Relaxed structures: P63/mmc Mg(10-11) on Pnma Ni2Si(001)

2 cells of Mg(10-11) on 2 of Ni2Si(001), with [1-210] along [1-10]; the film is strained by +0.8% and −2.8% in the plane and +0.9% along its normal. The learned potential PET-MAD placed the film on the substrate, for up to three pairs of terminations. DFT then relaxed up to 6 Å on each side of the interface, with the rest of the substrate held and the rest of the film rigid, and the same atoms of each slab alone.

The interface (Mg20Ni32Si16), relaxed in r2SCAN+rVV10:
68
Lattice="3.698 4.9128 0 -3.698 4.9128 0 0 0 38.4" pbc="T T F"
Ni -2.775 4.707 6.925
Ni 0.923 4.707 6.925
Si -0.926 5.877 7.409
Si 2.772 5.877 7.409
Ni -0.927 3.278 7.787
Ni -0.927 8.191 7.787
Ni 0.923 1.688 8.582
Ni 0.923 6.601 8.582
Si -2.774 3.917 9.008
Si 0.924 3.917 9.008
Ni -0.927 5.171 9.697
Ni 2.771 5.171 9.697
Ni -0.926 2.707 10.249
Ni -0.926 7.62 10.249
Si 0.924 1.476 10.887
Si 0.924 6.389 10.887
Ni -2.775 4.104 11.28
Ni 0.923 4.104 11.28
Ni -0.924 5.753 12.114
Ni 2.774 5.753 12.114
Si -0.925 3.483 12.494
Si -0.924 8.396 12.494
Ni 0.925 2.246 13.141
Ni 0.925 7.159 13.141
Ni -2.773 4.702 13.748
Ni 0.925 4.702 13.748
Si -0.924 5.939 14.395
Si 2.774 5.939 14.395
Ni -0.926 3.303 14.769
Ni -0.923 8.216 14.769
Ni 0.925 1.624 15.604
Ni 0.924 6.533 15.617
Si -2.775 3.896 15.987
Si 0.924 3.896 15.983
Ni -0.927 5.127 16.657
Ni 2.774 5.129 16.655
Ni -0.917 2.665 17.225
Ni -0.935 7.58 17.227
Si 0.922 1.397 17.866
Si 0.924 6.352 17.899
Ni -2.777 4.098 18.282
Ni 0.924 4.128 18.268
Ni -0.926 5.731 19.196
Ni 2.771 5.731 19.204
Si -0.928 3.41 19.425
Si -0.927 8.326 19.436
Ni 0.927 2.266 19.991
Ni 0.916 7.187 20.058
Mg -2.764 4.677 21.129
Mg 0.912 4.738 21.056
Mg -0.851 2.078 21.766
Mg -1.012 7.028 21.837
Mg -0.705 4.643 23.889
Mg 1.065 7.208 24.018
Mg 2.47 4.4 24.088
Mg 0.691 1.841 24.302
Mg -2.61 4.369 26.372
Mg -0.761 6.825 26.372
Mg 0.482 3.889 26.753
Mg 2.331 6.345 26.753
Mg 0.977 1.497 28.811
Mg 2.826 3.953 28.811
Mg -1.461 3.487 29.194
Mg 0.388 5.944 29.194
Mg 0.866 3.534 31.289
Mg 2.715 5.99 31.289
Mg -1.566 5.577 31.604
Mg 0.283 8.034 31.604

The strained slab of P63/mmc Mg(10-11) alone (Mg20), relaxed in r2SCAN+rVV10:
20
Lattice="3.698 4.9128 0 -3.698 4.9128 0 0 0 24" pbc="T T F"
Mg -0.56 2.763 6.858
Mg 1.289 5.219 6.858
Mg -2.995 4.799 7.158
Mg -1.146 7.256 7.158
Mg -0.668 4.849 9.299
Mg 1.181 7.306 9.299
Mg 0.584 1.914 9.684
Mg 2.433 4.37 9.684
Mg -2.614 4.416 11.808
Mg -0.765 6.873 11.808
Mg 0.479 3.937 12.189
Mg 2.328 6.393 12.189
Mg 0.974 1.545 14.246
Mg 2.822 4.001 14.246
Mg -1.464 3.535 14.63
Mg 0.385 5.992 14.63
Mg 0.862 3.582 16.725
Mg 2.711 6.038 16.725
Mg -1.569 5.625 17.04
Mg 0.28 8.081 17.04

The interface (Mg20Ni32Si16), relaxed in r2SCAN+rVV10:
68
Lattice="3.698 4.9128 0 -3.698 4.9128 0 0 0 38.4" pbc="T T F"
Ni 0.925 1.605 6.894
Ni 0.925 6.518 6.894
Si -2.773 3.96 7.104
Si 0.925 3.96 7.104
Ni -0.926 5.164 7.833
Ni 2.772 5.164 7.833
Ni -0.925 2.745 8.197
Ni -0.925 7.658 8.197
Si 0.926 1.534 9.062
Si 0.926 6.447 9.062
Ni -2.774 4.099 9.403
Ni 0.924 4.099 9.403
Ni -0.923 5.769 10.235
Ni 2.775 5.769 10.235
Si -0.923 3.45 10.565
Si -0.923 8.362 10.565
Ni 0.925 2.253 11.288
Ni 0.925 7.166 11.288
Ni -2.773 4.702 11.85
Ni 0.925 4.702 11.85
Si -0.924 5.939 12.496
Si 2.774 5.939 12.496
Ni -0.924 3.296 12.876
Ni -0.925 8.209 12.876
Ni 0.925 1.616 13.713
Ni 0.924 6.529 13.713
Si -2.774 3.886 14.093
Si 0.925 3.886 14.093
Ni -0.923 5.122 14.737
Ni 2.773 5.117 14.726
Ni -0.921 2.663 15.344
Ni -0.925 7.578 15.342
Si 0.924 1.429 15.994
Si 0.928 6.343 15.991
Ni -2.762 4.055 16.389
Ni 0.916 4.062 16.401
Ni -0.925 5.739 17.192
Ni 2.778 5.711 17.174
Si -0.923 3.432 17.601
Si -0.924 8.336 17.575
Ni 0.918 2.156 18.297
Ni 0.94 7.045 18.285
Ni -2.9 4.608 18.885
Ni 1.041 4.609 18.945
Si 2.803 6.027 19.421
Si -0.95 5.707 19.456
Ni -0.995 3.339 19.839
Ni -0.892 7.89 19.768
Mg 0.989 6.877 21.234
Mg 0.864 2.48 21.341
Mg 3.138 4.58 21.654
Mg -1.194 4.744 21.969
Mg -0.719 7.229 23.872
Mg 1.137 4.763 23.952
Mg -1.251 2.677 24.19
Mg -3.087 5.211 24.315
Mg 1.076 2.69 26.364
Mg -0.773 5.147 26.364
Mg 2.319 5.626 26.745
Mg 0.47 8.083 26.745
Mg -0.884 3.106 28.802
Mg -2.733 5.562 28.802
Mg 2.225 3.571 29.186
Mg 0.376 6.028 29.186
Mg 2.703 5.981 31.281
Mg 0.854 8.438 31.281
Mg 0.271 3.938 31.596
Mg -1.578 6.394 31.596

The interface (Mg20Ni32Si16), relaxed in r2SCAN+rVV10:
68
Lattice="3.698 4.9128 0 -3.698 4.9128 0 0 0 38.4" pbc="T T F"
Ni -0.924 5.027 6.793
Ni 2.774 5.027 6.793
Ni -0.925 2.608 7.252
Ni -0.925 7.521 7.252
Si 0.924 1.34 7.567
Si 0.924 6.252 7.567
Ni -2.774 4.005 8.112
Ni 0.924 4.005 8.112
Ni -0.925 5.688 9.046
Ni 2.773 5.688 9.046
Si -0.923 3.423 9.358
Si -0.923 8.336 9.358
Ni 0.925 2.183 10.009
Ni 0.925 7.096 10.009
Ni -2.775 4.636 10.598
Ni 0.923 4.636 10.598
Si -0.924 5.88 11.275
Si 2.774 5.88 11.275
Ni -0.925 3.257 11.639
Ni -0.925 8.17 11.639
Ni 0.925 1.616 12.469
Ni 0.924 6.529 12.469
Si -2.774 3.886 12.849
Si 0.925 3.886 12.849
Ni -0.925 5.123 13.496
Ni 2.774 5.123 13.496
Ni -0.925 2.667 14.104
Ni -0.925 7.58 14.104
Si 0.927 1.436 14.763
Si 0.921 6.347 14.762
Ni -2.771 4.075 15.118
Ni 0.92 4.074 15.12
Ni -0.927 5.766 16.006
Ni 2.773 5.754 15.978
Si -0.926 3.47 16.338
Si -0.925 8.375 16.326
Ni 0.915 2.243 17.019
Ni 0.932 7.154 17.013
Ni -2.783 4.697 17.545
Ni 0.931 4.702 17.542
Si 2.772 5.859 18.289
Si -0.927 5.805 18.356
Ni -0.921 8.094 18.619
Ni -0.931 3.244 18.659
Ni 0.895 1.577 19.5
Ni 0.95 6.495 19.499
Si 0.947 4.03 19.684
Si -2.803 4.056 19.703
Mg -0.91 7.452 21.238
Mg -0.932 2.917 21.394
Mg 1.184 5.334 21.902
Mg -3.004 5.332 21.992
Mg 1.153 2.837 23.964
Mg -0.771 5.195 24.075
Mg 0.63 8.005 24.183
Mg 2.543 5.654 24.462
Mg -0.738 3.125 26.469
Mg -2.587 5.582 26.469
Mg 2.354 3.605 26.85
Mg 0.505 6.061 26.85
Mg 2.849 5.997 28.907
Mg 1 8.454 28.907
Mg 0.411 4.006 29.291
Mg -1.438 6.463 29.291
Mg 2.738 3.96 31.386
Mg 0.889 6.417 31.386
Mg 0.306 1.917 31.701
Mg -1.543 4.373 31.701
